Relaxed structures from a DFT study of an O vacancy near the interface of Hf0.5Zr0.5O2/SiO2 on Si(001)

They can include metastable forms and reference structures, such as a clean host or a free molecule. Learned potentials proposed many of the starting structures, and made any amorphous part.

A periodic cell (H4Hf17O129Si122Zr16, charge +1, net moment 1 μB), relaxed in r2SCAN:
288
Lattice="10.8885 0 0 0 10.8885 0 1.0861 -0.355 38.0228" pbc="T T T"
O 2.887 2.743 0.083
O 8.352 8.175 0.174
Si 4.066 3.869 0.253
Si 2.042 7.09 0.257
Si 9.429 9.397 0.262
Si 1.635 1.748 0.427
Si 4.161 9.456 0.418
Si 7.249 7.025 0.502
Si 7.545 1.843 0.592
Si 9.219 3.609 0.609
Si 0.265 8.207 1.45
Si 2.871 0.091 1.627
Si 5.697 2.823 1.641
Si 3.028 5.491 1.634
Si 5.667 8.237 1.736
Si 8.483 0.078 1.769
Si 0.136 2.789 1.85
Si 8.352 5.43 1.788
Si 4.301 1.428 2.981
Si 1.587 4.203 3.044
Si 9.827 6.86 2.96
Si 1.549 9.554 2.966
Si 6.955 4.148 3.142
Si 4.342 6.834 3.076
Si 7.044 9.608 3.069
Si 9.816 1.34 3.212
Si 5.643 0.069 4.394
Si 2.951 2.789 4.367
Si 8.37 2.752 4.439
Si 0.24 5.542 4.412
Si 2.928 8.218 4.361
Si 8.434 8.203 4.361
Si 0.287 -0.029 4.483
Si 5.65 5.506 4.502
Si 1.629 1.409 5.774
Si 7.004 1.403 5.782
Si 4.274 4.123 5.795
Si 9.757 4.142 5.76
Si 1.591 6.882 5.772
Si 7.07 6.872 5.782
Si 9.758 9.533 5.793
Si 4.294 9.574 5.753
Si 8.382 0.032 7.111
Si 0.231 2.766 7.117
Si 5.654 2.767 7.135
Si 2.929 5.508 7.129
Si 5.678 8.225 7.125
Si 2.966 0.052 7.153
Si 8.404 5.488 7.151
Si 0.225 8.191 7.159
Si 4.33 1.412 8.52
Si 9.735 1.399 8.472
Si 1.578 4.147 8.485
Si 7.016 4.119 8.495
Si 4.312 6.844 8.488
Si 9.757 6.842 8.531
Si 1.585 9.563 8.498
Si 7.042 9.58 8.498
Si 11.069 0.012 9.829
Si 2.967 2.814 9.835
Si 5.707 0.055 9.867
Si 8.361 2.74 9.851
Si 5.663 5.479 9.861
Si 11.109 5.472 9.88
Si 2.965 8.212 9.856
Si 8.38 8.209 9.877
Si 1.574 1.411 11.077
Si 9.697 4.115 11.198
Si 1.595 6.85 11.217
Si 7.003 6.847 11.227
Si 4.367 9.566 11.2
Si 7.04 1.389 11.288
Si 4.329 4.134 11.273
Si 9.717 9.568 11.27
Si 2.978 0.114 12.406
Si 11.07 2.684 12.439
Si 2.973 5.541 12.608
Si 8.351 5.49 12.582
Si 5.69 8.209 12.638
Si 11.118 8.2 12.583
Si 8.338 -0.01 12.703
Si 5.688 2.756 12.662
Si 1.537 4.067 13.72
Si 1.678 9.633 13.751
Si 4.29 1.337 13.938
Si 9.793 1.353 13.938
Si 9.742 6.843 13.946
Si 7.024 4.147 14.037
Si 4.262 6.941 14.055
Si 7.008 9.51 14.165
Si 2.63 2.537 15.071
Si 10.946 5.207 15.086
Si 0.566 0.207 15.171
Si 8.737 2.995 15.204
Si 3.284 8.794 15.228
Si 5.856 5.787 15.323
Si 5.098 10.425 15.252
Si 8.241 7.873 15.472
O 1.577 1.411 15.626
O 9.854 4.108 15.706
O 7.062 6.79 15.784
H 0.848 5.834 16.169
O 3.062 3.35 16.416
O 8.177 2.22 16.535
O 11.201 10.267 16.573
H 5.371 -0.03 16.654
O 5.12 5.423 16.736
O 2.488 8.661 16.695
O 8.903 8.129 16.969
Si 1.283 9.373 17.537
O 6.465 3.563 17.938
Si 7.855 2.738 18.03
Si 2.583 3.402 17.956
O 10.02 5.938 17.996
O 1.058 3.996 18.078
Si 5.3 4.664 18.138
Si 9.781 7.529 18.201
O 11.22 8.267 18.242
O 9.213 3.499 18.537
O 2.658 1.92 18.579
Si 10.495 4.52 18.637
O 3.812 4.229 18.652
O 1.966 10.27 18.704
O 7.465 1.521 18.999
O 5.915 5.59 19.325
Si 2.052 0.774 19.52
O 9.005 7.75 19.647
O 11.435 1.275 19.903
O 6.641 10.1 20.009
O 10.733 4.776 20.216
Si 7.518 0.567 20.285
O 9.107 0.252 20.499
Si 6.348 5.206 20.834
O 2.919 0.604 20.876
Si 10.383 1.031 21.077
O 7.807 4.584 21.127
Si 9.191 8.008 21.238
Hf 5.979 8.808 21.317
O 5.272 4.155 21.485
O 6.322 6.675 21.549
O 10.361 8.98 21.6
O 7.053 1.237 21.677
O 3.251 5.756 21.735
Zr 9.724 4.481 21.818
O 10.022 2.414 21.923
O 4.134 8.239 21.982
O 9.341 6.614 22.119
O 7.837 8.58 22.051
O 2.828 3.148 22.208
Si 3.881 4.357 22.248
O 1.534 7.678 22.21
O 11.065 0.303 22.366
Si 3.003 7.177 22.441
O 5.415 10.26 22.611
Hf 3.113 1.049 22.779
O 11.29 4.79 23.193
Zr 0.676 9.235 23.154
O 2.575 9.981 23.321
Zr 7.565 6.623 23.358
Hf 6.57 0.853 23.56
O 4.864 1.916 23.61
O 1.596 1.821 23.809
O 3.835 4.568 23.918
O 6.44 4.996 23.89
Hf 10.428 1.559 23.972
O 8.402 1.965 24.05
O 8.841 4.866 23.974
O 3.315 7.182 24.119
O 5.859 7.59 24.132
Hf 1.834 3.829 24.235
Zr 4.427 9.19 24.17
O 11.452 7.836 24.736
Zr 10.408 6.021 24.779
O 8.697 7.453 24.839
O 10.611 10.639 24.789
O 6.234 10.145 24.931
Zr 7.505 3.608 25.08
Hf 5.022 5.915 25.056
O 3.698 0.308 25.159
O 10.974 3.068 25.322
O 1.368 5.473 25.525
O 6.555 1.674 25.583
Zr 4.512 2.192 25.77
O 2.681 3.028 26.004
O 5.566 4.013 26.03
Hf 2.121 7.318 26.067
O 3.696 8.745 26.106
O 6.681 6.258 26.4
O 3.738 6.03 26.597
O 8.607 9.744 26.583
O 9.744 5.969 26.661
Hf 8.275 7.574 26.835
Hf 10.518 10.422 26.825
Zr 6.81 10.627 26.807
O 1.448 0.772 26.944
O 1.258 9.111 26.942
O 7.978 3.727 26.994
Zr 3.019 10.456 26.991
O 9.926 1.448 27.128
Hf 0.911 2.712 27.214
O 4.7 0.887 27.431
O 6.502 8.783 27.644
Zr 6.478 4.902 27.975
O 1.829 6.838 28.121
O 9.938 7.914 28.078
O 7.266 1.11 28.268
O 10.373 3.897 28.276
Hf 8.859 2.486 28.456
O 2.199 3.78 28.465
Zr 3.332 5.476 28.55
O 4.865 3.656 28.586
O 8.002 6.163 28.638
Hf 9.929 5.845 28.808
O 5.179 6.389 28.933
O 10.596 10.315 28.939
O 2.744 9.648 28.993
Zr 11.677 8.491 29.059
Zr 5.587 1.85 29.281
O 0.914 1.832 29.453
O 7.293 3.455 29.499
Hf 5.725 8.313 29.466
O 5.368 10.401 29.741
O 3.706 1.443 29.996
O 10.949 6.96 30.226
Hf 2.338 2.904 30.292
O 9.265 1.868 30.361
O 2.898 5.242 30.525
O 7.314 8.212 30.505
Hf 3.577 10.299 30.636
Zr 10.855 0.448 30.663
O 9.595 4.677 30.831
O 4.378 8.395 31.041
O 11.74 9.297 31.007
O 5.885 2.378 31.339
Zr 7.962 3.237 31.491
O 1.908 0.793 31.715
O 1.114 3.7 31.747
Si 10.662 4.559 32.031
O 3.566 3.331 32.125
Si 7.543 8.437 32.075
O 7.094 4.942 32.15
Hf 10.891 7.917 32.228
O 9.775 -0.08 32.303
O 8.974 7.817 32.411
Zr 2.711 5.194 32.498
O 7.306 9.974 32.478
Si 4.847 2.465 32.589
O 11.373 5.912 32.618
O 7.886 1.719 32.756
O 3.08 9.688 32.759
O 4.22 0.986 32.926
O 6.379 7.569 32.897
Si 8.364 0.213 33.035
Si 2.697 0.347 33.093
Hf 4.132 7.871 33.124
O 9.847 3.69 33.175
O 4.796 5.809 33.226
Si 6.444 5.892 33.245
O 5.482 3.19 33.9
O 2.539 6.591 33.995
O 11.138 8.829 33.966
O 1.934 0.713 34.433
O 7.366 5.854 34.574
O 8.308 0.053 34.657
Si 10.065 3.461 34.825
O 11.615 2.923 35.114
O 3.862 8.251 35.096
O 8.871 2.512 35.316
O 3.514 2.546 35.356
O 9.771 4.93 35.424
O 9.438 7.466 35.36
Si 2.002 1.922 35.528
Si 5.162 2.754 35.457
Si 2.698 7.191 35.528
Si 10.778 8.405 35.484
O 6.266 1.553 35.633
Si 8.625 6.087 35.595
Si 7.886 1.25 35.667
O 1.222 7.633 35.994
O 5.474 3.811 36.654
O 3.034 6.132 36.723
O 10.604 9.505 36.685
O 1.907 1.265 36.995
O 7.938 6.043 37.055
O 8.244 0.816 37.161
H 5.891 9.673 37.229
H 10.793 3.629 37.288
O 4.152 7.971 37.985

A periodic cell (H4Hf17O129Si122Zr16), relaxed in r2SCAN:
288
Lattice="10.8885 0 0 0 10.8885 0 1.0861 -0.355 38.0228" pbc="T T T"
O 2.859 2.733 0.143
O 8.322 8.122 0.199
Si 4.042 3.856 0.272
Si 9.463 9.282 0.261
Si 1.601 1.732 0.424
Si 2.012 7.064 0.362
Si 4.115 9.396 0.417
Si 7.204 6.983 0.51
Si 7.534 1.815 0.574
Si 9.201 3.592 0.615
Si 0.252 8.162 1.536
Si 2.838 0.056 1.619
Si 5.684 2.789 1.646
Si 8.494 0.031 1.721
Si 3.039 5.474 1.703
Si 8.32 5.397 1.803
Si 5.639 8.208 1.753
Si 0.116 2.771 1.862
Si 4.284 1.387 2.976
Si 9.797 6.808 2.998
Si 1.538 9.539 3.002
Si 1.576 4.17 3.068
Si 4.347 6.809 3.128
Si 7.043 9.585 3.053
Si 9.795 1.303 3.202
Si 6.935 4.111 3.159
Si 5.638 0.038 4.39
Si 2.941 2.749 4.377
Si 8.357 2.714 4.445
Si 0.226 5.5 4.44
Si 2.919 8.195 4.389
Si 8.414 8.177 4.373
Si 5.653 5.474 4.535
Si 0.267 10.844 4.5
Si 1.617 1.383 5.792
Si 6.989 1.373 5.79
Si 4.26 4.09 5.808
Si 9.742 4.102 5.777
Si 7.066 6.845 5.807
Si 1.576 6.854 5.79
Si 9.743 9.507 5.803
Si 4.292 9.551 5.767
Si 8.369 0.005 7.123
Si 0.222 2.738 7.137
Si 5.644 2.739 7.147
Si 2.917 5.479 7.142
Si 5.669 8.199 7.143
Si 2.959 0.027 7.166
Si 8.4 5.459 7.168
Si 0.212 8.167 7.172
Si 4.321 1.388 8.534
Si 9.724 1.37 8.485
Si 1.568 4.123 8.502
Si 7.006 4.092 8.507
Si 4.301 6.818 8.501
Si 9.749 6.816 8.547
Si 1.576 9.538 8.508
Si 7.033 9.555 8.514
Si 11.062 -0.012 9.841
Si 2.96 2.792 9.849
Si 5.699 0.034 9.88
Si 8.354 2.716 9.862
Si 5.654 5.454 9.873
Si 11.102 5.451 9.897
Si 2.956 8.188 9.867
Si 8.372 8.185 9.89
Si 1.566 1.388 11.089
Si 9.688 4.092 11.211
Si 1.589 6.829 11.231
Si 6.993 6.824 11.238
Si 4.357 9.545 11.21
Si 7.032 1.368 11.3
Si 4.322 4.113 11.286
Si 9.711 9.546 11.281
Si 2.969 0.092 12.419
Si 11.064 2.663 12.451
Si 2.968 5.523 12.62
Si 8.341 5.467 12.594
Si 5.682 8.191 12.646
Si 11.114 8.181 12.595
Si 8.333 -0.029 12.713
Si 5.682 2.737 12.675
Si 1.533 4.049 13.729
Si 1.67 9.615 13.768
Si 4.283 1.319 13.948
Si 9.787 1.333 13.95
Si 9.735 6.823 13.95
Si 7.014 4.129 14.053
Si 4.255 6.929 14.064
Si 7.003 9.491 14.172
Si 2.628 2.524 15.084
Si 10.942 5.191 15.092
Si 0.56 0.192 15.188
Si 8.73 2.977 15.214
Si 3.279 8.781 15.244
Si 5.847 5.778 15.333
Si 5.096 10.408 15.262
Si 8.241 7.856 15.476
O 1.571 1.399 15.631
O 9.85 4.092 15.703
O 7.06 6.774 15.788
H 0.848 5.821 16.17
O 3.063 3.336 16.424
O 8.178 2.204 16.546
O 11.203 10.26 16.591
H 5.372 -0.045 16.662
O 5.096 5.434 16.74
O 2.49 8.658 16.711
O 8.912 8.12 16.961
Si 1.286 9.371 17.562
O 6.478 3.594 17.903
Si 7.853 2.748 18.036
Si 2.587 3.391 17.97
O 10.025 5.931 17.986
O 1.062 3.989 18.079
Si 5.3 4.675 18.143
Si 9.781 7.521 18.204
O 11.221 8.258 18.249
O 9.221 3.496 18.531
O 2.667 1.909 18.587
Si 10.501 4.519 18.647
O 3.818 4.221 18.655
O 1.971 10.268 18.722
O 7.425 1.549 19.006
O 5.917 5.605 19.319
Si 2.065 0.772 19.55
O 8.99 7.749 19.633
O 11.449 1.279 19.916
O 6.638 10.113 19.997
O 10.741 4.787 20.216
Si 7.515 0.578 20.281
O 9.111 0.276 20.444
Si 6.367 5.232 20.831
O 2.932 0.606 20.899
Si 10.372 1.044 21.073
O 7.823 4.596 21.094
Si 9.198 8.025 21.224
Hf 5.99 8.837 21.331
O 5.291 4.181 21.478
O 6.353 6.705 21.532
O 10.39 8.982 21.54
O 7.077 1.236 21.681
O 3.266 5.771 21.712
Zr 9.729 4.497 21.829
O 10.018 2.433 21.905
O 4.141 8.258 21.939
O 7.861 8.619 22.046
O 9.341 6.634 22.103
O 2.858 3.16 22.205
Si 3.899 4.379 22.244
O 1.545 7.69 22.181
O 11.009 0.3 22.369
Si 3.015 7.195 22.416
O 5.399 10.302 22.605
Hf 3.148 1.062 22.812
Zr 0.675 9.24 23.135
O 11.302 4.81 23.175
O 2.564 9.986 23.306
Zr 7.583 6.661 23.366
Hf 6.583 0.877 23.573
O 4.902 1.97 23.61
O 1.587 1.83 23.768
O 3.843 4.605 23.905
O 6.457 5.033 23.87
Hf 10.427 1.568 23.979
O 8.406 1.997 24.036
O 8.855 4.89 23.962
O 3.332 7.21 24.089
O 5.871 7.63 24.103
Hf 1.844 3.84 24.219
Zr 4.427 9.215 24.159
O 11.463 7.842 24.707
Zr 10.423 6.032 24.786
O 8.716 7.477 24.84
O 10.606 10.648 24.783
O 6.24 10.171 24.924
Hf 5.033 5.947 25.045
O 3.707 0.348 25.092
Zr 7.511 3.637 25.074
O 10.986 3.092 25.305
O 1.389 5.487 25.507
O 6.579 1.697 25.587
Zr 4.536 2.227 25.779
O 2.694 3.027 25.96
O 5.576 4.043 26
Hf 2.139 7.334 26.052
O 3.701 8.779 26.076
O 6.698 6.281 26.382
O 3.756 6.068 26.571
O 8.602 9.764 26.582
O 9.769 5.995 26.663
Zr 6.802 -0.239 26.814
Hf 8.286 7.598 26.844
Hf 10.51 10.447 26.825
O 1.441 0.796 26.903
O 1.256 9.136 26.905
O 7.986 3.758 26.981
Zr 3.011 10.489 26.951
O 9.918 1.476 27.107
Hf 0.922 2.735 27.217
O 4.706 0.885 27.4
O 6.493 8.804 27.634
Zr 6.488 4.933 27.977
O 1.851 6.876 28.089
O 9.948 7.945 28.076
O 7.272 1.135 28.263
O 10.381 3.93 28.271
Hf 8.865 2.515 28.449
O 2.239 3.787 28.392
O 4.896 3.662 28.551
Zr 3.336 5.5 28.567
O 8.022 6.188 28.627
Hf 9.952 5.877 28.82
O 5.199 6.413 28.927
O 2.764 9.704 28.924
O 10.608 10.348 28.924
Zr 11.708 8.529 29.03
Zr 5.595 1.867 29.297
O 0.928 1.881 29.413
O 7.311 3.488 29.496
Hf 5.731 8.351 29.47
O 5.365 10.448 29.743
O 3.706 1.491 29.971
O 11.022 6.991 30.195
O 9.278 1.892 30.346
Hf 2.353 2.994 30.287
O 2.842 5.173 30.456
O 7.345 8.241 30.461
Zr 10.888 0.508 30.642
Hf 3.544 10.344 30.602
O 9.604 4.715 30.837
O 4.329 8.434 30.974
O 0.952 9.368 30.955
O 5.909 2.392 31.346
Zr 7.977 3.261 31.495
O 1.932 0.864 31.689
O 1.09 3.681 31.761
Si 10.669 4.578 32.043
Si 7.655 8.424 32.031
O 3.605 3.391 32.062
O 7.064 4.93 32.158
Hf 11.069 7.938 32.199
O 9.878 0.008 32.338
O 9.116 7.845 32.298
O 7.431 9.968 32.433
Si 4.852 2.527 32.58
Zr 2.677 5.22 32.599
O 11.382 5.93 32.617
O 7.914 1.728 32.745
O 6.482 7.569 32.837
O 3.085 9.772 32.764
Si 8.43 0.231 33.023
O 4.22 1.062 32.953
Hf 4.051 7.943 33.044
Si 2.7 0.432 33.078
O 4.743 5.915 33.113
O 9.826 3.723 33.183
Si 6.392 5.929 33.202
O 5.446 3.249 33.917
O 11.177 8.713 34.016
O 1.902 0.764 34.408
O 2.355 5.18 34.538
O 8.308 0.069 34.648
O 7.214 5.816 34.601
Si 10.015 3.482 34.833
O 3.305 7.628 34.854
O 11.523 2.887 35.178
O 8.809 2.539 35.318
O 9.225 7.492 35.331
O 3.499 2.506 35.408
O 9.66 4.939 35.435
Si 1.96 1.944 35.533
Si 5.127 2.765 35.456
Si 2.373 6.462 35.523
Si 10.724 8.156 35.457
Si 7.852 1.259 35.644
O 6.233 1.557 35.617
Si 8.489 6.071 35.587
O 11.763 6.984 35.851
O 5.445 3.795 36.684
O 10.789 9.254 36.684
O 1.873 1.261 37.002
O 2.857 5.922 36.981
O 8.212 0.812 37.144
O 7.848 6.018 37.078
H 5.859 9.62 37.237
H 10.78 3.652 37.31
O 4.123 7.907 37.948

A periodic cell (H4Hf17O129Si122Zr16, charge +1, net moment 1 μB), relaxed in r2SCAN:
288
Lattice="10.8885 0 0 0 10.8885 0 1.0861 -0.355 38.0228" pbc="T T T"
O 2.879 2.734 0.123
O 8.335 8.118 0.168
Si 4.061 3.856 0.285
Si 2.032 7.072 0.343
Si 9.475 9.279 0.256
Si 1.624 1.736 0.441
Si 4.129 9.399 0.412
Si 7.212 6.992 0.521
Si 7.548 1.815 0.574
Si 9.215 3.592 0.616
Si 0.268 8.16 1.524
Si 2.855 0.054 1.622
Si 5.701 2.786 1.65
Si 8.507 0.029 1.715
Si 3.049 5.481 1.695
Si 8.333 5.399 1.799
Si 5.648 8.216 1.757
Si 0.131 2.776 1.866
Si 4.298 1.387 2.979
Si 9.811 6.81 2.993
Si 1.549 9.537 2.998
Si 1.589 4.179 3.068
Si 4.357 6.812 3.126
Si 7.056 9.591 3.054
Si 9.808 1.302 3.198
Si 6.95 4.113 3.158
Si 5.651 0.041 4.393
Si 8.37 2.715 4.442
Si 2.953 2.753 4.374
Si 0.237 5.505 4.44
Si 2.929 8.196 4.389
Si 8.427 8.179 4.369
Si 5.663 5.475 4.531
Si 0.278 10.843 4.497
Si 1.628 1.385 5.787
Si 7.001 1.377 5.791
Si 4.271 4.092 5.806
Si 9.754 4.104 5.774
Si 7.076 6.847 5.802
Si 1.586 6.857 5.79
Si 9.754 9.509 5.801
Si 4.303 9.552 5.766
Si 8.38 0.007 7.121
Si 0.232 2.739 7.134
Si 5.654 2.742 7.146
Si 2.927 5.481 7.14
Si 5.68 8.2 7.14
Si 2.969 0.029 7.163
Si 8.41 5.46 7.164
Si 0.222 8.17 7.171
Si 4.33 1.39 8.53
Si 9.734 1.373 8.482
Si 1.577 4.125 8.498
Si 7.016 4.095 8.504
Si 4.311 6.82 8.498
Si 9.758 6.818 8.544
Si 1.586 9.541 8.505
Si 7.043 9.557 8.511
Si 11.071 -0.01 9.839
Si 2.969 2.793 9.846
Si 5.707 0.035 9.877
Si 8.362 2.718 9.859
Si 5.663 5.457 9.87
Si 11.111 5.452 9.893
Si 2.965 8.19 9.863
Si 8.381 8.187 9.887
Si 1.575 1.39 11.086
Si 9.696 4.094 11.207
Si 1.597 6.831 11.227
Si 7.001 6.827 11.234
Si 4.365 9.546 11.207
Si 7.04 1.37 11.296
Si 4.331 4.115 11.283
Si 9.719 9.548 11.278
Si 2.977 0.094 12.416
Si 11.071 2.665 12.446
Si 2.975 5.524 12.616
Si 8.35 5.471 12.589
Si 5.689 8.192 12.642
Si 11.121 8.183 12.592
Si 8.34 -0.028 12.71
Si 5.69 2.738 12.67
Si 1.539 4.05 13.725
Si 1.677 9.617 13.764
Si 4.291 1.32 13.945
Si 9.794 1.336 13.946
Si 9.742 6.825 13.949
Si 7.023 4.132 14.045
Si 4.261 6.93 14.059
Si 7.007 9.494 14.168
Si 2.634 2.523 15.076
Si 10.949 5.192 15.089
Si 0.567 0.195 15.182
Si 8.739 2.983 15.206
Si 3.286 8.781 15.24
Si 5.855 5.779 15.324
Si 5.101 10.41 15.26
Si 8.242 7.858 15.471
O 1.579 1.4 15.633
O 9.858 4.094 15.71
O 7.065 6.774 15.791
H 0.855 5.821 16.168
O 3.069 3.338 16.418
O 8.179 2.212 16.541
O 11.206 10.261 16.588
H 5.376 -0.044 16.661
O 5.106 5.428 16.735
O 2.494 8.655 16.71
O 8.908 8.123 16.964
Si 1.287 9.367 17.552
O 6.474 3.584 17.926
Si 7.855 2.746 18.028
Si 2.588 3.392 17.958
O 10.026 5.932 17.986
O 1.063 3.986 18.079
Si 5.297 4.671 18.135
Si 9.783 7.523 18.197
O 11.222 8.26 18.252
O 9.217 3.497 18.541
O 2.667 1.912 18.584
Si 10.501 4.516 18.632
O 3.816 4.223 18.654
O 1.969 10.262 18.722
O 7.444 1.539 19
O 5.907 5.602 19.32
Si 2.059 0.772 19.531
O 8.997 7.738 19.638
O 11.443 1.28 19.908
O 6.639 10.111 19.996
O 10.739 4.784 20.21
Si 7.516 0.576 20.275
O 9.107 0.264 20.468
Si 6.348 5.222 20.827
O 2.921 0.61 20.891
Si 10.375 1.04 21.067
O 7.808 4.603 21.118
Si 9.193 8.014 21.225
Hf 5.983 8.825 21.308
O 5.279 4.167 21.485
O 6.321 6.69 21.543
O 10.368 8.986 21.566
O 7.066 1.239 21.674
O 3.258 5.766 21.724
Zr 9.724 4.491 21.807
O 10.014 2.425 21.911
O 4.137 8.255 21.969
O 7.842 8.593 22.039
O 9.345 6.628 22.118
O 2.836 3.162 22.212
Si 3.889 4.372 22.248
O 1.537 7.689 22.188
O 11.032 0.306 22.365
Si 3.005 7.189 22.425
O 5.412 10.282 22.6
Hf 3.125 1.062 22.793
Zr 0.673 9.243 23.132
O 11.287 4.802 23.179
Zr 7.564 6.638 23.348
O 2.567 9.989 23.313
Hf 6.573 0.871 23.556
O 4.884 1.953 23.606
O 1.583 1.832 23.787
O 3.836 4.589 23.916
O 6.439 5.013 23.892
Hf 10.42 1.57 23.963
O 8.396 1.99 24.044
O 8.839 4.881 23.968
O 3.314 7.197 24.102
O 5.86 7.608 24.122
Zr 4.428 9.201 24.148
Hf 1.832 3.841 24.218
O 11.447 7.848 24.711
Zr 10.407 6.037 24.763
O 8.69 7.473 24.83
O 10.601 10.653 24.788
O 6.224 10.168 24.925
O 3.694 0.348 25.116
Zr 7.506 3.631 25.077
Hf 5.02 5.938 25.056
O 10.971 3.084 25.312
O 1.365 5.488 25.507
O 6.564 1.694 25.589
Zr 4.52 2.225 25.765
O 2.679 3.034 25.978
O 5.564 4.038 26.037
Hf 2.12 7.335 26.041
O 3.69 8.771 26.075
O 6.676 6.286 26.405
O 9.744 5.994 26.648
O 3.731 6.064 26.584
O 8.585 9.776 26.574
Zr 6.792 -0.219 26.799
Hf 8.269 7.606 26.822
Hf 10.5 10.434 26.814
O 1.431 0.794 26.936
O 1.255 9.138 26.906
Zr 3.011 10.489 26.941
O 7.973 3.753 26.995
O 9.913 1.464 27.126
Hf 0.909 2.734 27.2
O 4.697 0.899 27.418
O 6.474 8.825 27.642
Zr 6.481 4.932 27.987
O 9.948 7.97 28.028
O 1.805 6.856 28.095
O 7.253 1.135 28.288
O 10.375 3.925 28.271
Hf 8.855 2.514 28.447
O 2.22 3.794 28.417
O 4.882 3.673 28.611
Zr 3.318 5.506 28.557
O 8.02 6.193 28.63
Hf 9.946 5.886 28.78
O 5.173 6.419 28.922
O 2.774 9.664 28.92
O 10.613 10.346 28.945
Zr 11.706 8.531 29.018
Zr 5.582 1.868 29.311
Hf 5.674 8.358 29.441
O 0.93 1.879 29.457
O 7.322 3.498 29.515
O 5.32 10.426 29.792
O 3.689 1.479 29.993
O 10.929 7.047 30.192
Hf 2.352 2.987 30.282
O 9.293 1.894 30.351
O 2.844 5.239 30.485
O 7.251 8.22 30.49
Zr 10.878 0.499 30.645
Hf 3.487 10.333 30.612
O 9.647 4.722 30.847
O 4.267 8.381 30.997
O 1.002 9.349 30.971
O 5.926 2.394 31.364
Zr 8.015 3.282 31.49
O 1.936 0.834 31.728
O 1.141 3.72 31.805
Si 7.556 8.457 32.044
O 3.617 3.376 32.071
Si 10.712 4.63 32.058
O 7.085 4.971 32.138
Hf 10.914 7.994 32.17
O 9.815 -0.134 32.284
O 8.993 7.845 32.344
O 7.326 9.997 32.441
Si 4.881 2.523 32.602
Zr 2.741 5.162 32.584
O 11.444 6.014 32.567
O 7.977 1.734 32.723
O 3.157 9.776 32.809
O 6.403 7.601 32.904
Si 8.403 0.214 33.011
O 4.239 1.074 32.99
Hf 4.189 7.993 33.05
Si 2.727 0.432 33.114
O 4.743 5.899 33.091
O 9.868 3.785 33.201
Si 6.397 5.91 33.216
O 5.461 3.279 33.924
O 11.175 8.682 33.994
O 1.915 0.756 34.433
O 2.34 5.154 34.502
O 8.303 0.061 34.631
O 7.211 5.818 34.606
O 3.254 7.572 34.731
Si 10.036 3.493 34.851
O 11.544 2.893 35.18
O 8.83 2.528 35.281
O 9.22 7.487 35.313
O 3.513 2.517 35.397
Si 5.142 2.773 35.47
O 9.654 4.937 35.464
Si 2.351 6.43 35.503
Si 10.72 8.145 35.452
Si 7.868 1.26 35.639
O 6.248 1.561 35.592
Si 1.977 1.947 35.555
Si 8.486 6.071 35.61
O 11.75 6.956 35.822
O 5.468 3.801 36.687
O 10.807 9.242 36.665
O 2.886 5.935 36.943
O 1.892 1.262 37.013
O 8.231 0.819 37.131
O 7.83 6.035 37.085
H 5.877 9.626 37.234
H 10.791 3.642 37.306
O 4.141 7.912 37.91
